Relaxed structures from a DFT study of Zr on Si's site at the single Shockley stacking fault (3,1) on (0001) in SiC (P63mc); 4H polytype

They can include metastable forms, forms that only their symmetry keeps from distorting, and reference structures, such as a clean host or a free molecule. Many lattices were held, and may come from another functional. Learned potentials proposed many of the starting structures, and made any amorphous part.

A periodic cell with the fault and a point defect at one site (144 C, 143 Si and 1 Zr atoms), relaxed in r2SCAN:
288
Lattice="9.2277 -5.3276 0 0 10.6552 0 -1.538 -0.8879 30.2142" pbc="T T T"
Si 4.614 -2.664 0.001
Si 7.69 -2.664 0.001
Si 0 0 0.001
Si 3.076 0 0.001
Si 6.152 0 0.001
Si 1.538 2.664 0.001
Si 4.614 2.664 0.001
Si 7.69 2.664 0.001
Si 0 5.327 0.001
Si 3.076 5.327 0.001
Si 6.152 5.327 0.001
Si 1.538 7.991 0.001
C 4.614 -2.664 1.893
C 7.69 -2.664 1.893
C 0 0 1.893
C 3.076 0 1.893
C 6.151 0 1.893
C 1.538 2.663 1.893
C 4.614 2.663 1.893
C 7.69 2.663 1.893
C 0 5.327 1.893
C 3.076 5.327 1.893
C 6.152 5.327 1.893
C 1.538 7.991 1.893
Si 7.69 -4.44 2.514
Si 3.076 -1.776 2.514
Si 6.151 -1.776 2.514
Si 1.538 0.887 2.515
Si 4.613 0.887 2.515
Si 7.689 0.887 2.514
Si 0 3.551 2.514
Si 3.076 3.551 2.514
Si 6.152 3.551 2.514
Si 1.538 6.215 2.514
Si 4.614 6.215 2.514
Si 0 8.879 2.514
C 7.689 -4.441 4.399
C 3.075 -1.777 4.4
C 6.151 -1.776 4.399
C 1.537 0.887 4.4
C 4.612 0.887 4.4
C 7.688 0.887 4.399
C -0.001 3.551 4.4
C 3.075 3.551 4.4
C 6.151 3.551 4.399
C 1.537 6.214 4.399
C 4.613 6.214 4.399
C -0.001 8.878 4.399
Si 6.151 -3.553 5.026
Si 1.537 -0.889 5.029
Si 4.612 -0.889 5.029
Si 7.689 -0.889 5.028
Si -0.001 1.775 5.029
Si 3.075 1.775 5.03
Si 6.15 1.775 5.029
Si 1.537 4.438 5.029
Si 4.613 4.438 5.029
Si 7.688 4.438 5.028
Si -0.001 7.102 5.027
Si 3.075 7.103 5.028
C 6.15 -3.553 6.916
C 1.536 -0.889 6.921
C 4.613 -0.889 6.921
C 7.689 -0.889 6.92
C -0.002 1.775 6.921
C 3.074 1.775 6.922
C 6.151 1.775 6.921
C 1.536 4.439 6.921
C 4.612 4.439 6.921
C 7.688 4.438 6.92
C -0.001 7.102 6.916
C 3.075 7.103 6.92
Si 7.686 -4.44 7.54
Si 3.075 -1.777 7.544
Si 6.151 -1.779 7.54
Si 1.536 0.887 7.544
Si 4.613 0.887 7.544
Si 7.691 0.887 7.54
Si -0.001 3.55 7.544
Si 3.075 3.551 7.544
Si 6.15 3.551 7.544
Si 1.535 6.216 7.54
Si 4.614 6.216 7.54
Si -0.002 8.876 7.54
C 7.684 -4.441 9.424
C 3.076 -1.776 9.431
C 6.154 -1.781 9.424
C 1.535 0.886 9.431
C 4.616 0.886 9.431
C 7.694 0.887 9.424
C 0 3.551 9.431
C 3.075 3.554 9.431
C 6.151 3.551 9.431
C 1.535 6.219 9.424
C 4.616 6.219 9.424
C -0.003 8.874 9.424
Si -0.011 -0.007 10.047
Si 6.162 -0.007 10.047
Si 3.075 5.34 10.047
Si 4.615 -2.662 10.06
Si 7.691 -2.667 10.06
Si 3.075 -0.001 10.06
Si 1.537 2.664 10.06
Si 4.614 2.663 10.06
Si 7.688 2.66 10.06
Si 0.003 5.327 10.06
Si 6.148 5.327 10.06
Si 1.536 7.994 10.06
C -0.023 -0.014 11.926
C 6.176 -0.014 11.927
C 3.077 5.355 11.927
C 4.617 -2.657 11.955
C 7.695 -2.67 11.955
C 3.076 0.002 11.957
C 1.54 2.663 11.957
C 4.612 2.663 11.957
C 7.685 2.657 11.956
C 0.008 5.327 11.955
C 6.145 5.326 11.956
C 1.535 7.998 11.955
Si 1.506 0.869 12.549
Si 4.647 0.869 12.55
Si 3.076 3.589 12.549
Si 7.682 -4.446 12.58
Si 3.076 -1.773 12.582
Si 6.162 -1.78 12.58
Si 7.699 0.882 12.58
Si 6.149 3.55 12.583
Si 0.003 3.55 12.582
Si 1.54 6.226 12.579
Si 4.613 6.226 12.58
Si -0.009 8.875 12.579
C 1.361 0.786 14.399
C 4.792 0.786 14.399
C 3.077 3.757 14.399
C 7.658 -4.45 14.473
C 3.077 -1.768 14.474
C 6.178 -1.799 14.473
C 7.723 0.878 14.473
C 0.008 3.549 14.474
C 6.147 3.549 14.475
C 1.531 6.249 14.472
C 4.623 6.249 14.473
C -0.024 8.856 14.473
Si 6.153 -3.551 15.102
Si 1.507 -0.92 15.095
Si 4.648 -0.92 15.095
Si 7.698 -0.892 15.102
Si -0.044 1.764 15.095
Zr 3.077 1.776 15.106
Si 6.197 1.764 15.096
Si 7.684 4.436 15.102
Si 1.527 4.485 15.095
Si 4.627 4.485 15.095
Si 0.001 7.103 15.102
Si 3.077 7.112 15.102
C 6.154 -3.551 16.994
C 1.54 -0.887 16.994
C 4.616 -0.887 16.994
C 7.692 -0.887 16.995
C 0.002 1.776 16.994
C 6.153 1.776 16.995
C 1.54 4.441 16.994
C 4.615 4.441 16.994
C 7.691 4.44 16.995
C 0.002 7.104 16.994
C 3.078 7.105 16.994
C 3.078 1.777 17.22
Si 4.617 -2.665 17.628
Si 7.69 -2.663 17.628
Si 0.002 0 17.629
Si 6.154 0.001 17.629
Si 7.694 2.664 17.628
Si 0.001 5.33 17.628
Si 3.078 5.329 17.629
Si 6.155 5.33 17.628
Si 1.539 7.99 17.628
Si 3.077 -0.018 17.673
Si 1.523 2.674 17.673
Si 4.631 2.674 17.673
C 4.616 -2.665 19.523
C 7.689 -2.663 19.523
C 0.004 0.001 19.525
C 6.151 0.002 19.525
C 7.693 2.665 19.523
C 0 5.33 19.523
C 3.077 5.326 19.525
C 6.155 5.33 19.523
C 1.539 7.989 19.523
C 3.077 -0.02 19.557
C 1.521 2.675 19.557
C 4.633 2.675 19.557
Si 6.153 -3.551 20.152
Si 1.536 -0.895 20.165
Si 4.618 -0.894 20.165
Si 7.69 -0.887 20.153
Si -0.006 1.776 20.165
Si 3.077 1.776 20.152
Si 6.161 1.777 20.165
Si 1.535 4.446 20.165
Si 4.62 4.447 20.165
Si 7.692 4.441 20.153
Si 0.001 7.104 20.152
Si 3.077 7.103 20.153
C 6.152 -3.552 22.046
C 7.692 -0.889 22.046
C 3.077 1.776 22.048
C 7.689 4.439 22.047
C 0.001 7.103 22.046
C 3.077 7.105 22.046
C 1.535 -0.89 22.054
C 4.619 -0.89 22.054
C -0.003 1.773 22.054
C 6.156 1.774 22.054
C 1.539 4.444 22.054
C 4.614 4.444 22.054
Si 4.615 -2.665 22.672
Si 7.689 -2.664 22.672
Si -0.002 -0.001 22.675
Si 3.077 0 22.671
Si 6.155 -0.001 22.675
Si 1.538 2.664 22.671
Si 4.615 2.664 22.671
Si 7.692 2.664 22.672
Si 0 5.329 22.672
Si 3.076 5.331 22.675
Si 6.153 5.329 22.672
Si 1.538 7.99 22.672
C 4.615 -2.665 24.558
C 7.689 -2.664 24.558
C 0 -0.001 24.56
C 3.076 0 24.557
C 6.153 -0.001 24.559
C 1.538 2.664 24.557
C 4.615 2.664 24.557
C 7.691 2.664 24.558
C 0 5.328 24.558
C 3.076 5.329 24.559
C 6.153 5.328 24.558
C 1.538 7.99 24.558
Si 7.69 -4.439 25.188
Si 3.077 -1.776 25.187
Si 6.152 -1.776 25.188
Si 1.538 0.888 25.187
Si 4.615 0.888 25.186
Si 7.69 0.888 25.188
Si 0 3.552 25.186
Si 3.076 3.552 25.186
Si 6.153 3.552 25.187
Si 1.538 6.215 25.188
Si 4.615 6.215 25.188
Si 0.001 8.879 25.188
C 7.69 -4.439 27.079
C 3.076 -1.776 27.079
C 6.152 -1.776 27.079
C 1.538 0.888 27.079
C 4.614 0.888 27.079
C 7.69 0.888 27.079
C 0 3.552 27.078
C 3.076 3.552 27.078
C 6.152 3.552 27.079
C 1.538 6.215 27.079
C 4.614 6.215 27.079
C 0.001 8.879 27.079
Si 4.614 -2.664 27.701
Si 7.69 -2.664 27.701
Si 0 0 27.701
Si 3.076 0 27.7
Si 6.152 0 27.701
Si 1.538 2.664 27.7
Si 4.614 2.664 27.7
Si 7.69 2.664 27.701
Si 0 5.328 27.701
Si 3.076 5.328 27.701
Si 6.152 5.328 27.701
Si 1.538 7.991 27.701
C 4.614 -2.664 29.587
C 7.69 -2.664 29.586
C 0 0 29.587
C 3.076 0 29.586
C 6.152 0 29.587
C 1.538 2.664 29.586
C 4.614 2.664 29.586
C 7.69 2.664 29.587
C 0 5.327 29.587
C 3.076 5.327 29.586
C 6.152 5.327 29.587
C 1.538 7.991 29.587

A periodic cell with the fault and a point defect at one site (144 C, 143 Si and 1 Zr atoms), relaxed in r2SCAN:
288
Lattice="9.2277 -5.3276 0 0 10.6552 0 -1.538 -0.8879 30.2142" pbc="T T T"
Si 4.614 -2.665 0.005
Si 7.69 -2.665 0.004
Si 0 -0.001 0.004
Si 3.076 -0.001 0.004
Si 6.152 -0.001 0.005
Si 1.538 2.663 0.004
Si 4.614 2.663 0.004
Si 7.69 2.663 0.005
Si 0 5.327 0.005
Si 3.076 5.327 0.005
Si 6.152 5.327 0.005
Si 1.538 7.991 0.004
C 4.614 -2.665 1.896
C 7.69 -2.665 1.896
C 0 -0.001 1.896
C 3.076 -0.001 1.896
C 6.152 -0.001 1.896
C 1.538 2.663 1.896
C 4.614 2.663 1.896
C 7.69 2.663 1.896
C 0 5.327 1.896
C 3.076 5.327 1.896
C 6.152 5.327 1.896
C 1.538 7.991 1.896
Si 7.69 -4.441 2.518
Si 3.076 -1.777 2.518
Si 6.152 -1.777 2.518
Si 1.538 0.887 2.518
Si 4.614 0.887 2.518
Si 7.69 0.887 2.518
Si 0 3.551 2.518
Si 3.076 3.551 2.518
Si 6.152 3.551 2.518
Si 1.538 6.215 2.518
Si 4.614 6.215 2.518
Si 0 8.879 2.518
C 7.69 -4.441 4.403
C 3.076 -1.777 4.403
C 6.152 -1.777 4.403
C 1.538 0.887 4.403
C 4.613 0.887 4.403
C 7.69 0.887 4.403
C 0 3.551 4.403
C 3.076 3.55 4.403
C 6.152 3.551 4.403
C 1.538 6.214 4.403
C 4.614 6.214 4.403
C 0 8.878 4.403
Si 6.152 -3.553 5.032
Si 1.538 -0.889 5.033
Si 4.614 -0.889 5.032
Si 7.689 -0.889 5.032
Si 0 1.775 5.033
Si 3.075 1.775 5.032
Si 6.151 1.775 5.032
Si 1.538 4.439 5.032
Si 4.613 4.438 5.032
Si 7.689 4.438 5.033
Si 0 7.102 5.032
Si 3.076 7.102 5.032
C 6.151 -3.553 6.924
C 1.537 -0.889 6.924
C 4.613 -0.89 6.923
C 7.689 -0.889 6.923
C -0.001 1.775 6.924
C 3.075 1.774 6.924
C 6.151 1.775 6.923
C 1.537 4.439 6.923
C 4.613 4.438 6.923
C 7.689 4.438 6.924
C -0.001 7.102 6.924
C 3.075 7.102 6.923
Si 7.689 -4.441 7.546
Si 3.076 -1.777 7.546
Si 6.152 -1.777 7.545
Si 1.537 0.887 7.546
Si 4.613 0.886 7.545
Si 7.689 0.887 7.545
Si -0.001 3.551 7.546
Si 3.075 3.551 7.545
Si 6.151 3.55 7.546
Si 1.538 6.214 7.545
Si 4.613 6.214 7.545
Si -0.001 8.878 7.546
C 7.69 -4.441 9.432
C 3.077 -1.777 9.432
C 6.153 -1.776 9.431
C 1.538 0.887 9.432
C 4.614 0.886 9.431
C 7.689 0.888 9.431
C 0 3.552 9.432
C 3.075 3.551 9.431
C 6.151 3.55 9.432
C 1.539 6.215 9.431
C 4.614 6.213 9.43
C 0 8.879 9.432
Si 4.618 -2.667 10.058
Si 7.69 -2.664 10.061
Si 0 -0.001 10.062
Si 3.076 -0.001 10.061
Si 6.152 -0.001 10.062
Si 1.538 2.663 10.061
Si 4.611 2.661 10.058
Si 7.69 2.663 10.061
Si 0 5.331 10.058
Si 3.076 5.327 10.062
Si 6.152 5.327 10.061
Si 1.538 7.991 10.061
C 4.623 -2.669 11.947
C 4.607 2.659 11.947
C 0.001 5.337 11.947
C 7.693 -2.663 11.953
C 0.001 0 11.955
C 3.077 -0.002 11.953
C 6.153 0 11.957
C 1.537 2.664 11.953
C 7.689 2.665 11.953
C 3.077 5.327 11.957
C 6.153 5.325 11.953
C 1.541 7.992 11.953
Si 7.691 -4.44 12.577
Si 3.088 -1.782 12.564
Si 6.156 -1.778 12.579
Si 1.539 0.888 12.577
Si 4.612 0.886 12.579
Si 7.691 0.891 12.579
Si 3.074 3.55 12.579
Si 6.142 3.545 12.564
Si 0.001 3.564 12.564
Si 1.54 6.219 12.579
Si 4.618 6.213 12.579
Si 0.001 8.879 12.577
C 3.1 -1.789 14.439
C 6.13 3.538 14.438
C 0.001 3.578 14.439
C 7.693 -4.441 14.469
C 6.161 -1.778 14.469
C 1.538 0.887 14.468
C 4.61 0.883 14.469
C 7.69 0.895 14.469
C 3.07 3.55 14.469
C 1.541 6.223 14.469
C 4.621 6.21 14.469
C 0.002 8.881 14.469
Si 6.157 -3.554 15.098
Si 1.572 -0.906 15.064
Si 4.624 -0.894 15.093
Si 7.692 -0.878 15.093
Si 0.002 1.813 15.064
Si 3.074 1.774 15.098
Si 6.144 1.772 15.093
Si 1.538 4.45 15.093
Si 4.607 4.434 15.093
Si 7.659 4.421 15.064
Si 0.002 7.108 15.098
Si 3.087 7.099 15.093
C 1.717 -0.991 16.913
C 0.001 1.981 16.913
C 7.513 4.337 16.913
C 6.162 -3.557 16.991
C 4.649 -0.899 16.986
C 7.684 -0.853 16.986
C 3.069 1.771 16.991
C 6.126 1.752 16.985
C 4.581 4.428 16.985
C 1.547 4.475 16.986
C 0.001 7.113 16.991
C 3.104 7.079 16.986
Si 4.624 -2.669 17.62
Si 7.683 -2.617 17.613
Zr 0.001 0 17.627
Si 3.122 -0.017 17.613
Si 6.153 0 17.62
Si 7.654 2.633 17.613
Si 1.548 2.711 17.613
Si 4.606 2.658 17.62
Si 0.001 5.338 17.62
Si 3.077 5.327 17.62
Si 6.108 5.311 17.613
Si 1.576 7.96 17.613
C 4.616 -2.665 19.517
C 7.693 -2.662 19.517
C 3.078 -0.004 19.517
C 6.153 -0.001 19.517
C 1.536 2.666 19.517
C 4.613 2.662 19.517
C 7.687 2.664 19.517
C 0.001 5.329 19.517
C 3.077 5.327 19.517
C 6.152 5.323 19.517
C 1.543 7.992 19.518
C 0.001 -0.001 19.731
Si 6.154 -3.553 20.147
Si 3.075 1.774 20.147
Si 0.001 7.104 20.147
Si 1.558 -0.9 20.196
Si 4.618 -0.89 20.15
Si 7.69 -0.885 20.15
Si 0.001 1.798 20.196
Si 6.15 1.773 20.15
Si 1.539 4.443 20.15
Si 4.611 4.438 20.15
Si 7.671 4.428 20.196
Si 3.08 7.101 20.15
C 6.155 -3.555 22.045
C 4.617 -0.89 22.045
C 7.69 -0.886 22.045
C 3.073 1.773 22.045
C 6.15 1.773 22.045
C 1.539 4.442 22.045
C 4.611 4.437 22.045
C 0 7.106 22.045
C 3.079 7.1 22.045
C 1.555 -0.899 22.078
C 0 1.795 22.078
C 7.673 4.429 22.078
Si 4.616 -2.666 22.669
Si 7.687 -2.658 22.681
Si 0 -0.001 22.67
Si 3.084 -0.002 22.681
Si 6.152 -0.001 22.67
Si 1.541 2.67 22.681
Si 4.612 2.662 22.669
Si 7.686 2.657 22.681
Si 0 5.329 22.669
Si 3.076 5.327 22.67
Si 6.144 5.326 22.681
Si 1.543 7.984 22.681
C 4.613 -2.664 24.557
C 7.686 -2.663 24.564
C 0 -0.001 24.56
C 3.08 0.001 24.564
C 6.152 -0.001 24.558
C 1.542 2.665 24.564
C 4.615 2.663 24.557
C 7.69 2.658 24.564
C 0 5.326 24.557
C 3.076 5.327 24.558
C 6.148 5.329 24.564
C 1.538 7.986 24.564
Si 7.689 -4.44 25.19
Si 3.076 -1.777 25.189
Si 6.15 -1.776 25.191
Si 1.539 0.887 25.19
Si 4.616 0.889 25.191
Si 7.69 0.884 25.191
Si 0 3.551 25.189
Si 3.079 3.552 25.191
Si 6.152 3.551 25.189
Si 1.538 6.212 25.191
Si 4.612 6.216 25.191
Si 0 8.878 25.19
C 7.69 -4.44 27.082
C 3.076 -1.777 27.081
C 6.151 -1.776 27.082
C 1.539 0.887 27.082
C 4.616 0.888 27.082
C 7.69 0.885 27.082
C 0 3.551 27.081
C 3.078 3.551 27.082
C 6.152 3.551 27.081
C 1.538 6.213 27.082
C 4.613 6.216 27.082
C 0 8.878 27.082
Si 4.613 -2.664 27.705
Si 7.69 -2.664 27.703
Si 0 -0.001 27.704
Si 3.077 -0.001 27.703
Si 6.152 -0.001 27.705
Si 1.539 2.663 27.703
Si 4.615 2.663 27.705
Si 7.69 2.662 27.703
Si 0 5.326 27.705
Si 3.076 5.327 27.705
Si 6.152 5.327 27.703
Si 1.538 7.99 27.703
C 4.614 -2.665 29.59
C 7.69 -2.665 29.589
C 0 -0.001 29.589
C 3.076 -0.001 29.589
C 6.152 -0.001 29.59
C 1.538 2.663 29.589
C 4.614 2.663 29.59
C 7.69 2.663 29.589
C 0 5.327 29.59
C 3.076 5.327 29.59
C 6.152 5.327 29.589
C 1.538 7.99 29.589

A periodic cell with the fault and a point defect at one site (144 C, 143 Si and 1 Zr atoms), relaxed in r2SCAN:
288
Lattice="9.2277 -5.3276 0 0 10.6552 0 -1.538 -0.8879 30.2142" pbc="T T T"
Si 4.614 -2.664 -0.002
Si 7.69 -2.664 -0.001
Si 0 0 -0.001
Si 3.076 0 -0.001
Si 6.152 0 -0.002
Si 1.538 2.664 -0.001
Si 4.614 2.664 -0.001
Si 7.69 2.664 -0.002
Si 0 5.327 -0.002
Si 3.076 5.327 -0.002
Si 6.152 5.328 -0.002
Si 1.538 7.991 -0.001
C 4.613 -2.664 1.89
C 7.689 -2.664 1.891
C 0 0 1.892
C 3.075 0 1.892
C 6.151 0 1.89
C 1.538 2.663 1.892
C 4.613 2.663 1.891
C 7.69 2.664 1.89
C -0.001 5.326 1.89
C 3.075 5.326 1.89
C 6.152 5.328 1.89
C 1.537 7.991 1.891
Si 7.69 -4.44 2.514
Si 3.075 -1.776 2.514
Si 6.151 -1.776 2.511
Si 1.537 0.887 2.514
Si 4.613 0.888 2.514
Si 7.689 0.887 2.511
Si -0.001 3.551 2.514
Si 3.075 3.551 2.514
Si 6.152 3.552 2.511
Si 1.537 6.214 2.511
Si 4.613 6.215 2.511
Si 0 8.879 2.514
C 7.689 -4.44 4.401
C 3.073 -1.777 4.401
C 6.149 -1.777 4.396
C 1.536 0.887 4.401
C 4.611 0.888 4.401
C 7.688 0.887 4.395
C -0.002 3.549 4.401
C 3.074 3.55 4.401
C 6.151 3.551 4.396
C 1.536 6.213 4.396
C 4.612 6.214 4.395
C -0.001 8.879 4.401
Si 6.148 -3.552 5.025
Si 1.536 -0.887 5.033
Si 4.612 -0.89 5.028
Si 7.686 -0.889 5.025
Si 0 1.773 5.033
Si 3.072 1.774 5.033
Si 6.152 1.776 5.025
Si 1.536 4.439 5.028
Si 4.614 4.439 5.025
Si 7.687 4.438 5.028
Si -0.002 7.1 5.025
Si 3.073 7.1 5.025
C 6.146 -3.55 6.915
C 1.536 -0.887 6.93
C 4.612 -0.889 6.919
C 7.683 -0.888 6.915
C 0 1.774 6.93
C 3.072 1.774 6.93
C 6.154 1.778 6.915
C 1.536 4.438 6.919
C 4.616 4.44 6.915
C 7.688 4.438 6.919
C -0.001 7.098 6.915
C 3.073 7.098 6.915
Si 7.68 -4.439 7.537
Si 3.076 -1.785 7.537
Si 6.148 -1.776 7.544
Si 4.62 0.889 7.537
Si 7.688 0.887 7.541
Si -0.008 3.556 7.537
Si 3.08 3.556 7.537
Si 6.151 3.551 7.544
Si 1.536 6.212 7.544
Si 4.612 6.214 7.541
Si -0.004 8.87 7.537
Si 1.536 0.887 7.568
C 7.672 -4.435 9.417
C 3.079 -1.794 9.417
C 6.15 -1.776 9.433
C 4.629 0.892 9.416
C 7.689 0.887 9.427
C -0.014 3.563 9.416
C 3.088 3.563 9.416
C 6.151 3.551 9.434
C 1.537 6.214 9.434
C 4.613 6.215 9.427
C -0.005 8.862 9.417
C 1.537 0.887 9.492
Si -0.05 -0.029 10.041
Si 3.124 -0.029 10.041
Si 1.537 2.72 10.041
Si 4.618 -2.672 10.066
Si 7.689 -2.664 10.06
Si 6.16 -0.002 10.066
Si 4.613 2.663 10.06
Si 7.683 2.655 10.066
Si -0.005 5.335 10.066
Si 3.079 5.335 10.066
Si 6.142 5.326 10.066
Si 1.537 7.99 10.06
C -0.203 -0.118 11.883
C 3.278 -0.117 11.883
C 1.538 2.897 11.883
C 4.64 -2.693 11.963
C 7.698 -2.669 11.958
C 6.19 -0.01 11.962
C 7.663 2.635 11.963
C 4.606 2.659 11.958
C 6.113 5.318 11.963
C -0.012 5.365 11.963
C 3.087 5.365 11.963
C 1.538 8 11.958
Zr 1.537 0.887 12.517
Si 7.639 -4.452 12.584
Si 3.111 -1.814 12.584
Si 6.159 -1.781 12.587
Si 4.664 0.876 12.584
Si 7.689 0.887 12.596
Si 6.144 3.547 12.587
Si -0.015 3.601 12.584
Si 3.091 3.601 12.584
Si 1.538 6.224 12.587
Si 4.614 6.215 12.596
Si -0.036 8.841 12.584
C 7.688 -4.439 14.479
C 3.077 -1.778 14.479
C 6.154 -1.776 14.479
C 4.617 0.888 14.479
C 7.69 0.888 14.486
C -0.001 3.554 14.479
C 3.078 3.554 14.479
C 6.151 3.551 14.479
C 1.539 6.217 14.479
C 4.614 6.216 14.486
C 0 8.877 14.479
C 1.539 0.888 14.654
Si 6.151 -3.55 15.111
Si 1.539 -0.899 15.139
Si 4.615 -0.888 15.106
Si 7.689 -0.887 15.111
Si -0.009 1.782 15.139
Si 3.086 1.782 15.139
Si 6.154 1.777 15.111
Si 1.539 4.441 15.106
Si 4.616 4.441 15.111
Si 7.689 4.439 15.106
Si 0.001 7.102 15.111
Si 3.076 7.102 15.111
C 6.152 -3.549 17
C 1.539 -0.905 17.023
C 4.614 -0.887 16.997
C 7.689 -0.887 17
C -0.014 1.785 17.023
C 3.092 1.785 17.023
C 6.154 1.778 17
C 1.539 4.439 16.997
C 4.617 4.44 17
C 7.692 4.44 16.997
C 0.002 7.102 17
C 3.076 7.102 17
Si 4.613 -2.663 17.629
Si 7.683 -2.659 17.641
Si 0 0 17.634
Si 3.078 0 17.635
Si 6.152 0.002 17.629
Si 1.539 2.665 17.635
Si 4.623 2.669 17.641
Si 7.693 2.664 17.629
Si 0 5.326 17.629
Si 3.078 5.326 17.629
Si 6.154 5.33 17.629
Si 1.539 7.983 17.641
C 4.614 -2.663 19.522
C 7.686 -2.661 19.53
C 0.001 0 19.526
C 3.078 0 19.526
C 6.152 0.002 19.522
C 1.539 2.665 19.526
C 4.62 2.667 19.53
C 7.693 2.664 19.522
C 0.001 5.327 19.522
C 3.078 5.327 19.522
C 6.154 5.329 19.522
C 1.539 7.987 19.53
Si 6.151 -3.551 20.153
Si 1.539 -0.889 20.152
Si 4.615 -0.888 20.152
Si 7.689 -0.886 20.153
Si 0 1.777 20.152
Si 3.079 1.777 20.152
Si 6.155 1.777 20.153
Si 1.539 4.44 20.152
Si 4.617 4.442 20.153
Si 7.691 4.44 20.152
Si 0.001 7.102 20.153
Si 3.078 7.102 20.153
C 6.152 -3.552 22.045
C 1.539 -0.888 22.044
C 4.615 -0.888 22.044
C 7.69 -0.887 22.045
C 0 1.776 22.044
C 3.077 1.776 22.044
C 6.154 1.776 22.045
C 1.539 4.441 22.044
C 4.615 4.441 22.045
C 7.69 4.44 22.044
C 0 7.103 22.045
C 3.077 7.103 22.045
Si 4.615 -2.664 22.668
Si 7.69 -2.663 22.667
Si 0.001 0 22.667
Si 3.077 0 22.667
Si 6.153 0 22.668
Si 1.539 2.664 22.667
Si 4.615 2.664 22.667
Si 7.691 2.664 22.668
Si 0.001 5.328 22.668
Si 3.077 5.328 22.668
Si 6.153 5.328 22.668
Si 1.539 7.991 22.667
C 4.614 -2.664 24.554
C 7.69 -2.664 24.553
C 0 0 24.553
C 3.076 0 24.553
C 6.152 0 24.554
C 1.538 2.664 24.553
C 4.614 2.664 24.553
C 7.69 2.664 24.554
C 0.001 5.328 24.554
C 3.076 5.328 24.554
C 6.152 5.328 24.554
C 1.538 7.991 24.553
Si 7.691 -4.439 25.183
Si 3.076 -1.776 25.183
Si 6.153 -1.776 25.183
Si 1.539 0.888 25.182
Si 4.614 0.888 25.183
Si 7.69 0.888 25.183
Si 0.001 3.552 25.183
Si 3.076 3.552 25.182
Si 6.152 3.552 25.183
Si 1.539 6.216 25.183
Si 4.615 6.216 25.183
Si 0.001 8.88 25.183
C 7.69 -4.44 27.075
C 3.076 -1.776 27.075
C 6.152 -1.776 27.075
C 1.538 0.888 27.075
C 4.614 0.888 27.075
C 7.69 0.888 27.075
C 0 3.552 27.075
C 3.076 3.552 27.075
C 6.152 3.552 27.075
C 1.538 6.216 27.075
C 4.614 6.215 27.075
C 0 8.879 27.075
Si 4.614 -2.664 27.697
Si 7.69 -2.664 27.697
Si 0 0 27.697
Si 3.076 0 27.697
Si 6.152 0 27.697
Si 1.538 2.664 27.697
Si 4.614 2.664 27.697
Si 7.69 2.664 27.697
Si 0 5.328 27.697
Si 3.076 5.327 27.697
Si 6.152 5.328 27.697
Si 1.538 7.992 27.697
C 4.614 -2.664 29.584
C 7.69 -2.664 29.584
C 0 0 29.584
C 3.076 0 29.584
C 6.152 0 29.584
C 1.538 2.664 29.583
C 4.614 2.664 29.584
C 7.69 2.664 29.584
C 0 5.328 29.584
C 3.076 5.328 29.583
C 6.152 5.328 29.584
C 1.538 7.992 29.584
